Relaxed surfaces of PbTi2O6 (Pbcn)

Miller indices refer to the conventional cell with roughly a = 14.1 Å, b = 5.6 Å, c = 5.1 Å. A slab's termination, or an adsorbate's site, needn't be the most stable one. Unless it was free, the lattice is the bulk crystal's, which may come from another functional.

A (121) slab (120 O, 20 Pb and 40 Ti atoms), relaxed in r2SCAN:
180
Lattice="11.6087 0 0 4.4194 14.322 0 0 0 29.7789" pbc="T T F"
O 4.153 9.011 7.379
O 10.831 13.174 7.862
Pb 2.527 7.581 8.629
O 9.64 10.79 8.58
O 6.674 9.849 8.721
Ti 4.768 9.905 8.665
O 3.604 11.448 8.681
Ti 10.885 12.129 9.109
O 10.583 2.652 9.217
O 11.679 3.382 9.233
O 5.814 4.263 9.321
O 4.904 1.483 9.441
Ti 8.354 9.883 9.416
O 7.872 2.102 9.545
Pb 0.749 0.327 9.589
O 4.772 5.02 9.627
O 12.511 8.804 9.636
O 8.78 8.14 9.789
O 4.116 8.663 9.961
O 12.636 12.815 10.033
O 2.153 5.475 10.125
O 10.899 6.004 10.125
Ti 14.342 12.058 10.1
Ti 6.214 2.47 10.254
O 6.735 13.201 10.403
O 9.957 12.93 10.582
Pb 4.083 0.028 10.715
Ti 12.079 4.8 10.706
Pb 6.325 7.302 10.651
O 15.429 13.373 10.729
Ti 9.193 2.594 10.785
O 8.15 10.809 11.048
O 14.012 10.594 11.12
O 11.019 10.708 11.07
O 5.206 10.751 11.059
Ti 3.475 4.547 11.187
Ti 12.434 9.439 11.237
Pb 9.724 7.169 11.437
O 2.034 3.421 11.49
O 7.772 3.544 11.508
O 4.886 3.331 11.55
O 10.657 3.609 11.577
O 9.338 1.021 11.695
O 0.718 1.107 11.75
O 6.195 1.18 11.763
Ti 3.955 9.449 11.821
Ti 6.558 11.731 11.751
O 13.95 8.326 12.002
Pb 12.151 13.965 11.982
Ti 9.761 11.519 12.146
O 3.451 1.178 12.3
O 7.944 8.111 12.282
O 11.273 8.252 12.319
O 5.134 8.176 12.383
O 12.086 5.465 12.518
O 3.615 5.734 12.545
O 6.463 5.72 12.513
O 8.186 12.746 12.644
Ti 1.851 2.113 12.838
O 9.275 5.542 12.8
O 13.794 12.754 12.896
Pb 15.509 14.049 12.85
Ti 7.683 4.503 13.116
O 5.487 12.647 13.086
O 10.907 12.718 13.108
Ti 5.065 2.19 13.185
Ti 10.793 4.263 13.447
Pb 13.526 6.826 13.363
O 9.557 10.188 13.414
O 6.693 10.497 13.445
O 12.459 10.209 13.48
O 3.781 10.456 13.469
Ti 7.937 9.09 13.808
O 3.465 3.024 13.93
O 12.116 2.988 13.927
O 6.367 3.22 13.937
O 9.241 3.213 13.938
Pb 5.225 6.681 13.97
O 7.914 0.641 14.147
Ti 13.795 11.261 14.138
Ti 11.075 9.092 14.232
O 5.064 0.664 14.334
O 1.73 0.816 14.324
O 9.496 7.979 14.502
Pb 7.753 13.71 14.519
O 10.649 0.778 14.609
O 3.525 7.725 14.723
Ti 5.349 11.269 14.652
O 12.259 7.73 14.812
O 6.785 7.89 14.788
O 7.593 5.15 14.991
O 2.12 5.309 14.967
Ti 9.029 1.771 15.127
O 10.854 5.315 15.056
O 15.339 12.262 15.17
O 4.883 5.061 15.277
Pb 11.045 13.652 15.26
O 9.314 12.376 15.445
Ti 3.304 3.948 15.547
O 12.649 12.224 15.455
Ti 0.584 1.778 15.641
O 6.464 12.399 15.632
Pb 9.153 6.359 15.809
O 5.138 9.827 15.841
O 8.012 9.82 15.842
O 10.914 10.016 15.849
O 13.871 10.052 15.852
Ti 6.441 3.95 15.971
O 7.686 2.543 16.334
O 10.598 2.584 16.31
O 1.919 2.831 16.299
Ti 3.586 8.777 16.332
O 4.822 2.852 16.365
Pb 12.461 6.214 16.416
Ti 9.314 10.85 16.594
O 3.472 0.322 16.671
O 8.892 0.393 16.693
Ti 6.695 8.537 16.663
O 0.585 0.286 16.883
Ti 12.528 10.926 16.941
Pb 14.898 13.312 16.929
O 5.103 7.498 16.978
O 6.192 0.293 17.135
O 10.764 7.306 17.233
O 7.916 7.319 17.266
O 13.901 7.575 17.261
O 9.244 4.863 17.395
O 3.105 4.787 17.46
O 6.435 4.929 17.497
O 10.928 11.862 17.479
Ti 4.617 1.521 17.633
O 12.037 4.714 17.777
Pb 6.647 13.397 17.796
Ti 7.821 1.309 18.028
Ti 10.423 3.591 17.958
O 8.184 11.86 18.016
O 13.661 11.933 18.029
O 5.041 12.019 18.083
O 3.722 9.431 18.202
O 9.493 9.709 18.228
Pb 4.654 5.87 18.342
O 6.606 9.495 18.271
O 12.344 9.618 18.289
Ti 1.945 3.601 18.542
Ti 10.904 8.493 18.592
O 6.229 2.231 18.73
O 3.36 2.332 18.709
O 9.172 2.289 18.72
O 11.976 2.446 18.659
Ti 5.185 10.446 18.993
O 14.978 13.988 19.05
Pb 8.053 5.738 19.128
Ti 13.908 8.239 19.073
Pb 10.296 13.012 19.064
O 4.421 0.109 19.197
O 12.063 14.16 19.375
Ti 8.164 10.57 19.525
O 1.743 0.224 19.746
Ti 11.646 0.982 19.679
O 3.48 7.036 19.654
O 12.226 7.565 19.654
O 10.263 4.377 19.818
O 5.599 4.9 19.99
O 1.867 4.235 20.143
O 9.607 8.02 20.152
O 6.507 10.938 20.234
Pb 13.63 12.712 20.19
O 9.474 11.556 20.337
Ti 6.025 3.157 20.363
O 8.565 8.777 20.458
O 14.309 9.658 20.546
O 3.796 10.388 20.562
Ti 3.494 0.911 20.67
O 10.775 1.592 21.098
Ti 9.61 3.135 21.114
O 7.704 3.191 21.058
Pb 11.851 5.459 21.149
O 4.738 2.25 21.199
O 7.967 14.187 21.917
O 10.226 4.029 22.4

A (221) slab (120 O, 20 Pb and 40 Ti atoms), relaxed in r2SCAN with the first 84 atoms held:
180
Lattice="11.6087 0 0 -2.7699 14.9493 0 0 0 28.7554" pbc="T T F"
O 6.721 8.997 11.832
Ti 8.304 10.119 11.834
Ti 9.488 2.607 11.94
O 4.826 6.067 11.928
O -0.657 6.249 11.972
O 0.733 8.734 12.019
O 8.106 6.215 12.067
O 9.496 8.701 12.114
Ti -0.649 12.342 12.147
O 4.013 8.882 12.158
Ti 0.535 4.83 12.252
O 2.117 5.952 12.255
Ti 2.499 12.196 12.562
Ti 3.684 4.684 12.668
O 0.728 1.002 12.753
O 9.491 0.968 12.849
O 6.211 1.171 12.833
O 4.988 3.348 12.834
O 7.896 3.344 12.843
O 2.091 3.544 12.914
O 10.792 3.548 12.904
Pb 6.361 7.185 12.87
Pb 4.976 14.659 12.87
O 3.502 1.057 13.159
O 0.917 13.074 13.262
O 2.328 10.586 13.507
O 5.236 10.583 13.517
Pb 9.667 6.946 13.551
O -0.568 10.783 13.587
O 8.133 10.786 13.577
O -1.792 12.959 13.588
O 6.537 13.162 13.572
Pb 8.282 14.42 13.551
O 3.692 13.129 13.667
Ti 0.736 9.446 13.753
Ti 1.92 1.934 13.859
O 2.302 8.178 14.166
Ti 3.884 9.3 14.168
Ti 5.069 1.789 14.274
O 0.407 5.248 14.263
O 6.532 5.43 14.307
O 3.686 5.396 14.402
O 5.077 7.882 14.449
O 7.922 7.915 14.354
O -0.407 8.064 14.492
Ti 6.54 11.523 14.481
Ti 7.724 4.011 14.587
O 9.307 5.134 14.589
Ti -1.92 11.377 14.897
Ti 10.873 3.865 15.003
O 7.917 0.183 15.088
O 5.071 0.15 15.183
O 1.792 0.352 15.167
O 0.568 2.529 15.169
O 3.476 2.525 15.178
O 6.373 2.729 15.239
O 9.28 2.725 15.248
Pb 1.941 6.366 15.204
Pb 0.556 13.841 15.204
O 10.692 0.238 15.494
O 8.106 12.255 15.596
O 9.518 9.767 15.842
Pb 5.248 6.127 15.886
O 0.817 9.764 15.851
O 3.713 9.967 15.912
O 6.621 9.964 15.921
O 5.398 12.141 15.923
O 2.118 12.343 15.907
Pb 3.863 13.601 15.886
O -0.728 12.31 16.002
Ti 7.925 8.627 16.087
Ti 9.109 1.115 16.193
O 9.491 7.359 16.501
Ti -0.535 8.481 16.503
Ti 0.649 0.97 16.609
O 7.596 4.429 16.597
O 2.113 4.611 16.641
O -0.733 4.578 16.736
O 3.503 7.096 16.688
O 0.657 7.063 16.783
O 6.783 7.245 16.827
Ti 2.121 10.704 16.816
Ti 3.305 3.192 16.922
O 4.887 4.315 16.924
O 8.657 10.205 7.282
O 9.548 2.836 7.985
O 3.4 4.08 8.005
O 4.5 4.739 8.203
O 0.821 3.237 8.321
Pb 6.868 8.72 8.46
O 10.277 5.432 8.6
Ti 9.248 10.907 8.68
O 3.468 14.593 8.707
Pb 8.192 0.852 8.809
O -0.457 10.825 8.839
O 2.43 12.004 8.842
O 8.154 12.491 8.892
O 9.199 6.081 9.03
Ti 10.685 3.487 9.061
Ti 2.148 3.496 9.543
O 5.249 9.831 9.63
Ti 1.2 10.861 9.556
O 6.616 6.493 9.669
O 3.718 6.966 9.661
O 1.766 9.165 9.653
Ti 3.558 13.176 9.686
O 8.474 9.636 9.838
Ti 4.891 5.678 10.002
O 2.339 1.698 10.121
O 5.502 13.583 10.071
O 10.665 1.904 10.349
Ti 7.167 12.832 10.313
O 5.13 1.827 10.376
Pb -0.868 8.101 10.382
O 0.759 4.245 10.537
O 6.497 4.188 10.491
Ti 7.949 5.34 10.457
O 9.315 4 10.554
O 3.56 4.342 10.604
Pb 0.646 0.591 10.658
O 7.882 1.651 10.894
O -0.557 14.048 11.03
Pb 3.935 0.388 11.205
Pb 2.503 7.831 11.173
O 2.632 13.83 11.225
Ti 5.147 10.228 11.303
O 6.783 11.387 11.286
O -1.992 11.511 11.302
O 0.921 11.612 11.277
O 3.8 11.627 11.294
O 8.132 14.072 11.315
Ti 6.329 2.624 11.483
Ti 5.28 10.687 17.272
O 0.707 14.189 17.44
O 7.809 1.685 17.462
O 10.688 1.699 17.479
O 1.992 1.8 17.453
O 4.826 1.925 17.469
Ti 6.461 3.083 17.453
O 6.207 14.431 17.531
Pb 9.106 5.48 17.582
Pb 7.674 12.923 17.55
O -2.213 14.213 17.726
O 3.727 11.661 17.861
Pb -0.646 12.72 18.097
O 8.049 8.97 18.151
O -0.759 9.067 18.218
O 2.294 9.311 18.201
Ti 3.659 7.972 18.298
O 5.112 9.123 18.264
Ti 4.441 0.48 18.442
Pb 0.868 5.211 18.374
O 0.944 11.407 18.407
O 6.479 11.485 18.379
O 9.269 11.614 18.634
O 3.336 14.678 18.684
Ti 6.718 7.634 18.753
O 3.134 3.675 18.918
Ti 8.05 0.136 19.07
O 6.359 3.481 19.125
O 9.843 4.146 19.103
O 7.89 6.346 19.094
O 4.992 6.819 19.086
Ti 10.409 2.45 19.2
Ti 9.461 9.816 19.212
O 2.41 7.23 19.725
Ti 0.924 9.825 19.694
O 3.455 0.82 19.863
O 9.178 1.308 19.913
O 0.457 2.487 19.917
Pb 3.417 12.459 19.946
O 5.371 13.668 20.049
Ti 2.361 2.405 20.076
O 1.332 7.88 20.155
Pb 4.74 4.592 20.296
O -0.821 10.075 20.435
O 7.109 8.573 20.553
O 8.209 9.232 20.75
O 2.061 10.475 20.77
O 2.951 3.107 21.473

A (120) slab (96 O, 16 Pb and 32 Ti atoms), relaxed in r2SCAN:
144
Lattice="5.0647 0 0 0 28.7775 0 0 0 25.8493" pbc="T T F"
Pb 3.768 14.563 7.019
O 3.433 9.921 7.337
O 2.498 24.13 7.421
O 4.962 22.051 7.554
O 0.045 7.523 7.675
O 0.733 14.785 7.694
O 2.521 12.702 8.027
O 1.473 0.847 8.101
O 2.597 19.49 8.074
O 2.818 5.107 8.206
Ti 1.082 23.252 8.217
Ti 2.343 10.968 8.297
Ti 3.353 25.384 8.49
O 2.088 26.676 8.511
Ti 4.337 8.856 8.561
O 0.131 24.749 8.706
O 2.669 1.159 8.794
O 4.617 3.065 8.767
O 0.771 10.094 8.78
O 4.982 17.58 8.787
Pb 1.462 6.515 8.857
Pb 3.789 20.994 8.977
O 3.24 15.342 9.069
Ti 1.372 18.657 9.141
Ti 0.937 2.092 9.409
O 2.692 8.129 9.386
O 2.093 22.238 9.367
O 4.515 26.986 9.38
Pb 1.443 14.142 9.513
Ti 3.599 4.295 9.644
O 4.857 12.742 9.626
O 0.449 20.062 9.861
O 0.015 5.509 10.016
O 3.077 10.585 9.982
Ti 1.026 26.161 9.96
Ti 4.036 16.655 10.082
O 2.735 24.841 10.109
O 1.934 3.436 10.254
O 2.322 17.66 10.308
O 0.027 8.318 10.367
Pb 3.496 28.543 10.362
O 4.641 22.62 10.454
O 0.194 1.004 10.659
Ti 1.47 9.52 10.689
O 0.446 15.646 10.782
O 2.551 5.736 10.88
Ti 4.075 12.04 10.997
O 3.032 20.224 11.021
O 1.748 27.527 11.043
O 2.436 13.032 11.156
Pb 1.29 21.518 11.313
O 0.64 10.897 11.514
Ti 3.892 24.022 11.489
O 0.354 25.113 11.499
O 4.439 3.666 11.592
O 4.784 17.924 11.615
Ti 1.027 4.654 11.678
Pb 3.816 7.215 11.756
O 2.992 15.867 11.789
O 2.766 1.291 11.968
Ti 1.394 16.893 12.03
O 2.181 8.532 12.075
O 2.313 23.092 12.2
O 4.996 13.176 12.321
O 4.313 27.765 12.335
Ti 3.76 19.239 12.471
Pb 1.032 0.144 12.618
O 0.402 6.188 12.595
O 3.143 11.17 12.823
O 0.228 20.443 12.772
Ti 1.541 12.267 12.888
O 2.913 25.377 12.859
Ti 3.523 2.68 12.961
O 1.922 3.778 13.026
O 2.151 18.348 12.99
O 4.837 23.282 13.077
Pb 4.033 14.803 13.231
O 4.663 8.76 13.254
Ti 1.305 24.486 13.379
O 0.069 1.772 13.529
O 0.752 15.96 13.515
O 2.751 20.633 13.649
O 2.884 6.415 13.774
Ti 3.671 26.832 13.819
O 2.299 13.657 13.882
Pb 1.249 7.732 14.094
O 2.073 27.858 14.06
Ti 4.038 10.294 14.171
O 0.281 25.801 14.234
O 4.425 4.051 14.335
O 0.626 11.282 14.257
O 4.71 18.612 14.351
Ti 1.172 19.703 14.361
Pb 3.775 22.207 14.537
O 2.628 1.916 14.693
O 3.317 16.198 14.806
O 2.033 23.501 14.828
Ti 0.99 2.907 14.853
O 2.513 9.212 14.969
O 4.619 28.078 15.067
Ti 3.595 5.427 15.16
O 4.871 13.944 15.191
O 0.424 21.105 15.395
O 5.038 6.629 15.483
Pb 1.568 15.182 15.488
O 2.743 26.065 15.541
O 3.13 11.511 15.595
O 2.33 18.884 15.74
O 5.05 9.438 15.833
Ti 1.029 27.07 15.767
O 1.988 4.363 15.867
Ti 4.039 17.564 15.889
O 4.615 23.663 15.989
O 0.208 2.205 16.223
Ti 1.466 10.653 16.205
Pb 3.622 0.806 16.336
Ti 4.128 12.856 16.44
O 2.373 6.818 16.463
O 0.55 16.739 16.469
O 2.972 21.487 16.482
Ti 3.692 25.068 16.708
O 1.824 28.383 16.78
Pb 1.276 22.731 16.873
Pb 3.603 8.433 16.993
O 4.294 4.854 17.069
O 0.447 11.883 17.083
O 2.396 13.789 17.055
O 4.934 18.976 17.143
O 0.083 26.145 17.062
Ti 0.728 6.091 17.289
O 2.977 17.049 17.338
Ti 1.712 18.341 17.359
Ti 2.721 3.98 17.552
O 2.246 9.841 17.643
Ti 3.983 20.473 17.632
O 3.591 14.1 17.748
O 2.544 2.245 17.822
O 2.468 24.235 17.775
O 4.332 0.162 18.155
O 5.02 7.424 18.175
O 0.103 21.674 18.295
O 2.567 19.595 18.429
O 1.632 5.027 18.512
Pb 1.297 0.385 18.83

A (112) slab (120 O, 20 Pb and 40 Ti atoms), relaxed in r2SCAN:
180
Lattice="12.4207 0 0 -5.1777 14.2949 0 0 0 27.4025" pbc="T T F"
Pb 0.364 13.627 7.213
O 2.269 1.107 7.291
Pb 2.629 6.059 7.356
O 1.341 4.204 7.771
O 1.019 1.032 7.879
O 3.862 9.393 7.969
O 1.848 12.305 8.076
O -1.035 10.18 8.16
O 4.061 3.463 8.42
O -1.108 5.732 8.447
Ti 2.488 2.609 8.464
O 1.525 7.661 8.566
O 3.95 10.682 8.647
O 6.137 0.906 8.654
Ti 0.345 9.14 8.833
O 8.902 2.666 8.876
O -1.018 12.916 8.865
Ti 0.124 4.518 9.232
O 6.721 8.636 9.266
O -3.7 10.593 9.259
Ti -1.997 11.291 9.315
Ti 7.311 2.025 9.444
O 3.419 5.763 9.406
Ti 5.039 9.303 9.413
O 11.181 1.112 9.485
Ti 2.391 11.827 9.642
Pb -2.207 6.757 9.839
Pb -4.608 14.218 9.848
O 2.984 1.305 9.943
O 1.429 3.157 9.908
O 8.452 5.61 9.892
O 1.166 10.264 9.911
O 6.453 3.588 9.991
Ti 4.672 4.416 9.983
O -0.59 8.321 10.144
O 3.994 12.708 10.093
Ti 10.09 2.199 10.3
O -1.062 3.734 10.503
O 0.635 5.655 10.539
Ti 7.71 9.656 10.47
O 5.946 10.641 10.503
O -3.014 12.85 10.499
O 8.392 1.1 10.623
O 4.153 8.199 10.588
Pb -0.678 14.177 10.592
Pb 2.248 7.081 10.671
O 1.325 13.025 10.734
O 5.768 5.742 10.824
O 9.095 8.264 10.859
O -1.484 10.801 10.984
Ti 7.566 4.815 11.176
O 3.942 3.491 11.329
O 6.47 13.217 11.338
Ti 4.976 11.989 11.408
O 0.783 1.194 11.546
Ti 2.117 2.458 11.513
O 5.745 1.328 11.679
Ti -0.18 9.591 11.714
O 3.303 10.847 11.664
O 8.844 3.552 11.796
O -1.798 6.054 11.81
O 1.48 8.591 11.956
O 8.24 10.762 12.096
Pb 2.369 14.243 12.127
O 10.415 1.62 12.224
Ti -0.432 4.817 12.18
Pb 5.268 7.25 12.193
O 6.797 8.722 12.235
Ti -2.879 12.06 12.279
O 3.182 6.099 12.361
O -1.102 13.079 12.406
O 1.368 3.845 12.484
O 7.713 6.061 12.648
O 3.263 1.514 12.73
O 4.115 13.211 12.831
Ti 4.961 2.673 12.879
O 6.292 3.918 12.928
Pb 9.288 7.459 12.899
O -1.113 8.571 12.874
O 0.68 10.812 12.852
Pb 11.865 0.285 12.992
Ti 2.541 9.962 12.996
O 0.582 6.039 13.235
O -3.737 13.389 13.19
O 3.928 8.679 13.31
O 5.6 11.209 13.316
Ti 9.437 2.789 13.426
O -1.183 3.828 13.535
O 8.015 1.544 13.589
Ti 2.385 5.049 13.719
Ti 6.924 9.994 13.684
O 1.293 13.499 13.814
O -1.929 11.215 13.867
Ti -0.129 12.254 13.977
O 3.708 3.834 14.086
O 5.381 6.364 14.092
O 0.624 1.654 14.212
O 8.726 9.004 14.167
Pb 2.621 0.463 14.41
Ti 6.767 5.081 14.407
O -2 6.472 14.528
Pb 0.02 7.584 14.503
O 3.016 11.125 14.474
Ti 4.347 12.37 14.524
O 5.193 1.832 14.572
O 8.629 4.231 14.55
O 6.045 13.529 14.673
O 1.595 8.982 14.754
O 7.94 11.198 14.918
O 10.411 1.964 14.997
O 6.126 8.944 15.041
Ti -0.234 2.983 15.124
O 2.511 6.321 15.168
Pb 4.04 7.793 15.21
Ti -2.681 10.226 15.222
O -1.107 13.423 15.179
Pb 6.94 0.8 15.275
O 1.068 4.281 15.306
O 7.828 6.452 15.447
O -1.314 8.989 15.592
O 0.464 11.491 15.607
O 6.005 4.196 15.739
Ti 9.488 5.452 15.689
O 3.563 13.715 15.723
Ti 7.191 12.585 15.89
O -3.896 13.849 15.857
Ti 4.332 3.054 15.995
O 2.838 1.826 16.065
O 5.366 11.552 16.073
Ti 1.742 10.228 16.226
O 10.792 4.242 16.419
O 0.213 6.779 16.543
O 3.54 9.301 16.578
O 7.983 2.018 16.668
Pb 7.06 7.962 16.731
Pb 9.987 0.866 16.81
O 5.155 6.844 16.815
O 0.917 13.943 16.779
O -0.098 2.193 16.903
O 3.362 4.402 16.9
Ti 1.598 5.386 16.932
O 8.673 9.388 16.864
O -2.051 11.309 16.9
Ti -0.782 12.844 17.102
O 5.314 2.335 17.309
O 9.898 6.722 17.259
Ti 4.636 10.627 17.42
O 2.856 11.455 17.411
O 8.142 4.779 17.491
O 0.856 9.432 17.511
O 7.88 11.886 17.494
O 6.324 13.738 17.459
Pb 1.496 0.825 17.555
Pb -0.906 8.286 17.563
Ti 6.917 3.216 17.761
O -1.873 13.931 17.917
Ti 4.269 5.74 17.989
O 5.889 9.28 17.997
Ti 1.997 13.018 17.958
Ti -1.115 3.752 18.088
O 0.587 4.45 18.144
O 2.587 6.407 18.137
Ti -3.236 10.525 18.171
O 10.327 2.127 18.537
O 0.406 12.377 18.526
Ti 8.963 5.902 18.569
O 3.171 14.137 18.749
O 5.359 4.361 18.755
O 7.784 7.382 18.837
Ti 6.82 12.434 18.939
O -2.004 9.311 18.955
O 5.248 11.58 18.983
O 10.343 4.863 19.242
O 7.46 2.738 19.327
O 5.446 5.65 19.433
O -4.131 14.011 19.524
O 7.967 10.839 19.632
Pb 6.679 8.984 20.047
O 7.039 13.936 20.112
Pb 8.945 1.416 20.19

A (021) slab (120 O, 20 Pb and 40 Ti atoms), relaxed in r2SCAN:
180
Lattice="11.6087 0 0 0 14.1067 0 0 0 27.949" pbc="T T F"
O 4.521 2.8 7.86
O 10.325 4.253 7.86
O 3.846 8.379 7.919
O 9.65 12.781 7.919
O 3.345 2.015 8.014
O 9.149 5.038 8.014
O 9.875 10.138 8.099
O 4.07 11.022 8.099
O 9.213 1.62 8.181
O 0.566 1.915 8.225
O 6.37 5.138 8.225
O 3.409 5.434 8.181
O 6.815 9.296 8.418
O 1.011 11.864 8.418
Pb 5.016 0.21 8.473
Pb 10.821 6.843 8.473
Ti 4.998 9.511 8.713
Ti 10.802 11.649 8.713
Ti 10.579 2.636 8.854
Ti 4.775 4.417 8.854
Ti 8.518 9.535 9.117
Ti 2.713 11.625 9.117
Ti 1.952 2.411 9.312
Ti 7.757 4.643 9.312
Pb 2.915 7.073 9.358
Pb 8.72 14.087 9.358
O 1.033 8.21 9.624
O 6.838 12.95 9.624
O 9.326 8.013 9.725
O 3.521 13.147 9.725
O 6.444 3.399 9.952
O 0.639 3.654 9.952
O 3.404 3.52 10.122
O 9.208 3.533 10.122
O 4.596 8.209 10.226
O 10.4 12.951 10.226
O 2.543 10.394 10.468
O 5.313 10.523 10.54
O 11.118 10.637 10.54
O 8.347 10.766 10.468
O 1.979 1.08 10.593
O 5.068 1.146 10.564
O 10.594 1.519 10.56
O 4.79 5.534 10.56
O 10.873 5.907 10.564
O 7.783 5.973 10.593
O 7.9 1.243 11.024
O 2.096 5.811 11.024
Ti 0.825 9.346 11.061
Ti 6.63 11.814 11.061
Pb 0.31 0.052 11.377
Ti 6.324 2.284 11.38
Ti 0.519 4.769 11.38
Pb 6.114 7.001 11.377
Ti 9.434 2.591 11.735
Ti 3.63 4.463 11.735
Ti 4.011 9.573 11.712
Ti 9.816 11.587 11.712
Pb 9.564 7.064 11.78
Pb 3.76 14.096 11.78
O 2.411 8.5 11.957
O 8.215 12.66 11.957
O 7.855 8.266 12.187
O 11.239 8.411 12.192
O 5.434 12.749 12.192
O 2.051 12.894 12.187
O 4.97 3.361 12.44
O 10.775 3.693 12.44
O 7.817 3.414 12.492
O 2.013 3.639 12.492
O 5.097 8.356 12.663
O 10.901 12.804 12.663
O 0.882 10.473 13.044
O 6.687 10.687 13.044
O 9.586 1.157 13.104
O 6.146 1.275 13.116
O 0.342 5.778 13.116
O 3.781 5.896 13.104
O 9.561 10.375 13.06
O 3.756 10.785 13.06
O 0.665 1.153 13.235
O 6.47 5.9 13.235
Pb 7.844 0.023 13.426
O 3.442 1.322 13.438
O 9.246 5.731 13.438
Pb 2.04 7.03 13.426
Ti 7.898 9.465 13.717
Ti 2.094 11.695 13.717
Ti 1.871 2.412 13.889
Ti 7.676 4.641 13.889
Ti 11.122 9.465 14.06
Ti 5.318 11.695 14.06
Ti 5.095 2.411 14.232
Ti 10.9 4.642 14.232
Pb 5.149 7.077 14.523
O 9.552 8.376 14.511
O 3.747 12.784 14.511
Pb 10.954 14.083 14.523
O 0.72 8.206 14.714
O 6.524 12.954 14.714
O 3.408 8.21 14.845
O 6.847 8.328 14.833
O 1.043 12.832 14.833
O 9.212 12.95 14.845
O 3.433 3.322 14.889
O 0.503 3.42 14.905
O 6.307 3.633 14.905
O 9.237 3.731 14.889
O 7.897 1.303 15.286
O 2.093 5.751 15.286
O 8.023 10.414 15.509
O 5.177 10.468 15.457
O 2.219 10.746 15.509
O 10.981 10.692 15.457
O 5.138 1.213 15.762
O 1.755 1.357 15.757
O 7.559 5.696 15.757
O 10.943 5.84 15.762
O 10.583 1.447 15.992
O 4.779 5.607 15.992
Pb 3.43 0.011 16.169
Ti 8.982 2.519 16.237
Ti 3.178 4.534 16.237
Pb 9.234 7.042 16.169
Ti 3.559 9.644 16.214
Ti 9.364 11.516 16.214
Pb 1.075 7.106 16.573
Ti 6.67 9.338 16.569
Ti 0.866 11.822 16.569
Pb 6.88 14.054 16.573
Ti 0.56 2.293 16.888
Ti 6.364 4.76 16.888
O 5.094 8.296 16.925
O 10.898 12.864 16.925
O 7.68 3.47 17.409
O 1.876 3.583 17.409
O 11.015 8.133 17.356
O 7.925 8.2 17.385
O 2.399 8.572 17.389
O 8.204 12.588 17.389
O 2.121 12.96 17.385
O 5.211 13.027 17.356
O 10.451 3.341 17.481
O 4.646 3.713 17.481
O 8.398 1.155 17.723
O 2.593 5.898 17.723
O 3.785 10.587 17.827
O 9.59 10.573 17.827
O 6.55 10.453 17.997
O 0.746 10.707 17.997
O 3.668 0.96 18.224
O 9.472 6.093 18.224
O 0.352 1.157 18.325
O 6.156 5.897 18.325
Pb 10.078 0.02 18.591
Pb 4.274 7.034 18.591
Ti 11.041 9.464 18.637
Ti 5.237 11.696 18.637
Ti 4.476 2.482 18.832
Ti 10.28 4.571 18.832
Ti 2.414 9.689 19.095
Ti 8.219 11.471 19.095
Ti 7.996 2.458 19.236
Ti 2.191 4.595 19.236
O 6.179 2.242 19.531
O 0.374 4.811 19.531
Pb 7.977 7.263 19.476
Pb 2.173 13.897 19.476
O 0.819 8.969 19.724
O 6.624 12.191 19.724
O 3.78 8.673 19.768
O 9.585 12.487 19.768
O 3.119 3.085 19.85
O 8.923 3.968 19.85
O 9.649 9.069 19.935
O 3.845 12.091 19.935
O 9.148 1.326 20.03
O 3.344 5.728 20.03
O 8.473 9.854 20.089
O 2.668 11.306 20.089
